Relaxed structures from a DFT study of the reaction Si2H6* + F* → SiH3SiH2* + HF* on Mo(110) precovered with 10.7 F per nm²

They can include metastable forms and reference structures, such as a clean host or a free molecule. Learned potentials proposed many of the starting structures, and made any amorphous part.

A slab (F12Mo64), relaxed in rev-vdW-DF2 with the first 32 atoms held:
76
Lattice="10.9074 0 0 -3.6358 10.2836 0 0 0 25" pbc="T T F"
Mo 0 0 6
Mo 2.727 0 6
Mo 5.454 0 6
Mo 8.181 0 6
Mo -0.909 2.571 6
Mo 1.818 2.571 6
Mo 4.545 2.571 6
Mo 7.272 2.571 6
Mo -1.818 5.142 6
Mo 0.909 5.142 6
Mo 3.636 5.142 6
Mo 6.363 5.142 6
Mo -2.727 7.713 6
Mo 0 7.713 6
Mo 2.727 7.713 6
Mo 5.454 7.713 6
Mo 0.909 1.285 8.226
Mo 3.636 1.285 8.226
Mo 6.363 1.285 8.226
Mo 9.089 1.285 8.226
Mo 0 3.856 8.226
Mo 2.727 3.856 8.226
Mo 5.454 3.856 8.226
Mo 8.181 3.856 8.226
Mo -0.909 6.427 8.226
Mo 1.818 6.427 8.226
Mo 4.545 6.427 8.226
Mo 7.272 6.427 8.226
Mo -1.818 8.998 8.226
Mo 0.909 8.998 8.226
Mo 3.636 8.998 8.226
Mo 6.363 8.998 8.226
Mo -1.809 5.146 10.42
Mo 0.911 5.144 10.445
Mo 3.633 5.158 10.429
Mo -3.614 10.28 10.411
Mo -0.877 10.279 10.43
Mo 1.829 10.274 10.412
Mo 8.207 0.019 10.456
Mo -0.9 2.571 10.493
Mo 1.82 2.575 10.462
Mo 4.561 2.572 10.46
Mo 7.287 2.558 10.492
Mo 6.376 5.162 10.466
Mo -2.706 7.707 10.495
Mo 0.017 7.689 10.53
Mo 5.457 7.708 10.517
Mo 2.742 7.702 10.555
Mo 1.007 1.173 12.597
Mo 3.83 1.175 12.607
Mo 6.463 1.228 12.642
Mo -0.075 3.824 12.596
Mo 2.684 3.801 12.602
Mo 5.32 3.854 12.568
Mo 8.175 3.897 12.632
Mo 3.558 9.026 12.618
Mo 9.258 1.115 12.694
Mo 1.912 6.197 12.748
Mo -0.87 6.341 12.68
Mo 7.427 6.263 12.686
Mo -1.874 9.066 12.652
Mo 0.892 9.11 12.707
Mo 6.362 9.053 12.651
Mo 4.557 6.254 12.774
F 1.208 2.885 14.029
F 6.656 3.083 14.007
F 4.931 8.277 14.029
F 3.864 2.85 14.1
F 9.426 3.054 14.102
F -0.569 8.219 14.067
F 7.641 8.248 14.116
F 7.821 0.814 14.238
F 2.209 8.678 14.24
F 0.461 5.929 14.286
F 6.089 5.979 14.272
F 3.247 6.195 14.39
